Relaxed structures: Pmc21 AlInN2(010) [wurtzite (10-10)] on P2/c YTaO4(001)

3 cells of AlInN2(010) on 2 of YTaO4(001), with [001] along [010]; the film is strained by +3.6% and +1.2% in the plane and −1.7% along its normal. The learned potential PET-MAD placed the film on the substrate, for up to three pairs of terminations. DFT then relaxed up to 6 Å on each side of the interface, with the rest of the substrate held and the rest of the film rigid, and the same atoms of each slab alone.

The interface (24 Al, 24 In, 48 N, 56 O, 14 Ta and 14 Y atoms), relaxed in r2SCAN+rVV10:
180
Lattice="0 5.4317 0 -10.2164 0 0 0 0 53.76" pbc="T T F"
O -10.015 2.719 6.864
O -4.907 2.719 6.864
O -6.91 0.319 7.035
O -1.802 0.319 7.035
Ta -5.808 1.507 7.911
Ta -0.699 1.507 7.911
Y -8.386 4.14 7.953
Y -3.278 4.14 7.953
O -9.596 0.375 8.662
O -4.487 0.375 8.662
O -7.123 2.471 9.003
O -2.015 2.471 9.003
O -9.77 2.992 9.474
O -4.662 2.992 9.474
O -7.175 5.033 9.728
O -2.067 5.033 9.728
Y -8.571 1.291 10.554
Y -3.463 1.291 10.554
Ta -6.002 3.819 10.565
Ta -0.894 3.819 10.565
O -9.968 5.043 11.372
O -4.86 5.043 11.372
O -7.348 3.033 11.779
O -2.24 3.033 11.779
O -10.082 2.419 11.99
O -4.973 2.419 11.99
O -7.491 0.444 12.406
O -2.383 0.444 12.406
Ta -6.309 1.658 13.199
Ta -1.201 1.658 13.199
Y -8.863 4.16 13.199
Y -3.755 4.16 13.199
O -5.127 0.444 13.992
O -0.019 0.444 13.992
O -7.64 2.378 14.474
O -2.532 2.378 14.474
O -5.279 3.053 14.553
O -0.17 3.053 14.553
O -7.791 4.988 15.035
O -2.683 4.988 15.035
Y -9.164 1.271 15.828
Y -4.056 1.271 15.828
Ta -6.61 3.774 15.828
Ta -1.502 3.774 15.828
O -5.428 4.988 16.621
O -0.32 4.988 16.621
O -7.941 3.053 17.103
O -2.833 3.053 17.103
O -5.579 2.378 17.182
O -0.471 2.378 17.182
O -8.092 0.444 17.665
O -2.984 0.444 17.665
Ta -6.91 1.658 18.457
Ta -1.802 1.658 18.457
Y -9.465 4.16 18.457
Y -4.356 4.16 18.457
O -5.729 0.444 19.25
O -0.621 0.444 19.25
O -8.261 2.388 19.616
O -3.16 2.432 19.632
O -5.875 3.088 19.945
O -0.784 2.992 19.969
O -8.352 4.879 20.422
O -3.308 4.864 20.409
Y -9.693 1.258 20.964
Y -4.606 1.312 20.971
Ta -2.179 3.661 21.279
Ta -7.103 3.81 21.33
O -0.822 4.995 21.804
O -5.979 5.308 21.903
O -2.937 2.065 22.192
O -8.097 2.312 22.196
O -5.723 2.57 22.616
O -0.525 2.131 22.797
O -2.913 4.5 23.052
O -7.917 4.741 23.135
Ta -1.66 0.616 23.381
Ta -6.934 1.039 23.371
Y -9.383 3.415 24.097
Y -4.151 2.991 24.348
O -0.427 5.304 24.529
O -5.502 0.935 24.563
O -2.742 1.336 24.746
O -8.235 1.496 24.655
N -5.537 3.598 26.349
In -9.063 0.427 26.433
N -9.062 3.684 26.387
N -2.341 3.664 26.478
In -5.626 0.307 26.607
In -2.266 0.35 26.618
Al -7.322 3.125 27.177
Al -0.597 3.184 27.242
N -0.53 1.286 27.435
Al -3.935 3.148 27.395
N -7.345 1.24 27.452
N -3.967 1.256 27.546
N -7.339 3.965 28.929
N -0.54 3.988 28.981
N -3.965 3.981 29.085
Al -7.362 0.431 29.15
Al -3.956 0.441 29.226
Al -0.522 0.454 29.151
N -9.05 0.961 29.963
N -5.673 0.953 29.984
N -2.226 0.964 29.97
In -9.043 3.174 30.006
In -5.686 3.154 30.05
In -2.224 3.171 30.049
In -9.053 0.44 32.072
In -5.647 0.44 32.072
In -2.242 0.44 32.072
N -9.053 3.666 32.161
N -5.647 3.666 32.161
N -2.242 3.666 32.161
Al -7.35 3.149 32.978
Al -3.945 3.149 32.978
Al -0.539 3.149 32.978
N -7.35 1.254 33.107
N -3.945 1.254 33.107
N -0.539 1.254 33.107
N -7.35 3.97 34.675
N -3.945 3.97 34.675
N -0.539 3.97 34.675
Al -7.35 0.433 34.805
Al -3.945 0.433 34.805
Al -0.539 0.433 34.805
N -9.053 0.95 35.622
N -5.647 0.95 35.622
N -2.242 0.95 35.622
In -9.053 3.156 35.711
In -5.647 3.156 35.711
In -2.242 3.156 35.711
In -9.053 0.44 37.736
In -5.647 0.44 37.736
In -2.242 0.44 37.736
N -9.053 3.666 37.825
N -5.647 3.666 37.825
N -2.242 3.666 37.825
Al -7.35 3.149 38.642
Al -3.945 3.149 38.642
Al -0.539 3.149 38.642
N -7.35 1.254 38.771
N -3.945 1.254 38.771
N -0.539 1.254 38.771
N -7.35 3.97 40.339
N -3.945 3.97 40.339
N -0.539 3.97 40.339
Al -7.35 0.433 40.469
Al -3.945 0.433 40.469
Al -0.539 0.433 40.469
N -9.053 0.95 41.286
N -5.647 0.95 41.286
N -2.242 0.95 41.286
In -9.053 3.156 41.375
In -5.647 3.156 41.375
In -2.242 3.156 41.375
In -9.054 0.457 43.402
In -5.649 0.457 43.402
In -2.244 0.457 43.402
N -9.053 3.679 43.482
N -5.648 3.679 43.482
N -2.243 3.679 43.482
Al -7.35 3.14 44.241
Al -3.945 3.14 44.241
Al -0.539 3.14 44.241
N -7.352 1.251 44.426
N -3.947 1.251 44.426
N -0.541 1.251 44.426
N -7.352 3.951 45.994
N -3.947 3.951 45.994
N -0.541 3.951 45.994
Al -7.351 0.425 46.194
Al -3.945 0.425 46.194
Al -0.54 0.425 46.194
In -9.055 2.959 46.769
In -5.65 2.959 46.769
In -2.244 2.959 46.769
N -9.055 0.911 46.905
N -5.649 0.911 46.905
N -2.244 0.911 46.905

The strained slab of Pmc21 AlInN2(010) [wurtzite (10-10)] alone (24 Al, 24 In and 48 N atoms), relaxed in r2SCAN+rVV10:
96
Lattice="0 5.4317 0 -10.2164 0 0 0 0 33.6" pbc="T T F"
N -9.035 3.636 6.62
N -5.629 3.636 6.62
N -2.224 3.636 6.62
In -9.035 0.261 6.735
In -5.629 0.261 6.735
In -2.224 0.261 6.735
Al -7.332 3.151 7.316
Al -3.926 3.151 7.316
Al -0.521 3.151 7.316
N -7.332 1.246 7.527
N -3.927 1.246 7.527
N -0.521 1.246 7.527
N -7.332 3.97 9.097
N -3.927 3.97 9.097
N -0.521 3.97 9.097
Al -7.332 0.427 9.27
Al -3.926 0.427 9.27
Al -0.521 0.427 9.27
N -9.035 0.962 10.037
N -5.629 0.962 10.037
N -2.224 0.962 10.037
In -9.035 3.172 10.107
In -5.629 3.172 10.107
In -2.224 3.172 10.107
In -9.034 0.44 12.148
In -5.629 0.44 12.148
In -2.223 0.44 12.148
N -9.034 3.665 12.237
N -5.629 3.665 12.237
N -2.223 3.665 12.237
Al -7.332 3.148 13.054
Al -3.926 3.148 13.054
Al -0.521 3.148 13.054
N -7.332 1.253 13.184
N -3.926 1.253 13.184
N -0.521 1.253 13.184
N -7.332 3.97 14.751
N -3.926 3.97 14.751
N -0.521 3.97 14.751
Al -7.332 0.433 14.881
Al -3.926 0.433 14.881
Al -0.521 0.433 14.881
N -9.034 0.949 15.698
N -5.629 0.949 15.698
N -2.223 0.949 15.698
In -9.034 3.155 15.787
In -5.629 3.155 15.787
In -2.223 3.155 15.787
In -9.034 0.44 17.812
In -5.629 0.44 17.812
In -2.223 0.44 17.812
N -9.034 3.665 17.901
N -5.629 3.665 17.901
N -2.223 3.665 17.901
Al -7.332 3.148 18.718
Al -3.926 3.148 18.718
Al -0.521 3.148 18.718
N -7.332 1.253 18.847
N -3.926 1.253 18.847
N -0.521 1.253 18.847
N -7.332 3.97 20.415
N -3.926 3.97 20.415
N -0.521 3.97 20.415
Al -7.332 0.433 20.545
Al -3.926 0.433 20.545
Al -0.521 0.433 20.545
N -9.034 0.949 21.362
N -5.629 0.949 21.362
N -2.223 0.949 21.362
In -9.034 3.155 21.451
In -5.629 3.155 21.451
In -2.223 3.155 21.451
In -9.036 0.457 23.478
In -5.63 0.457 23.478
In -2.225 0.457 23.478
N -9.035 3.679 23.558
N -5.629 3.679 23.558
N -2.224 3.679 23.558
Al -7.332 3.14 24.317
Al -3.926 3.14 24.317
Al -0.521 3.14 24.317
N -7.333 1.25 24.502
N -3.928 1.25 24.502
N -0.522 1.25 24.502
N -7.334 3.951 26.07
N -3.928 3.951 26.07
N -0.523 3.951 26.07
Al -7.332 0.424 26.27
Al -3.926 0.424 26.27
Al -0.521 0.424 26.27
In -9.036 2.959 26.845
In -5.631 2.959 26.845
In -2.225 2.959 26.845
N -9.036 0.91 26.981
N -5.63 0.91 26.981
N -2.225 0.91 26.981
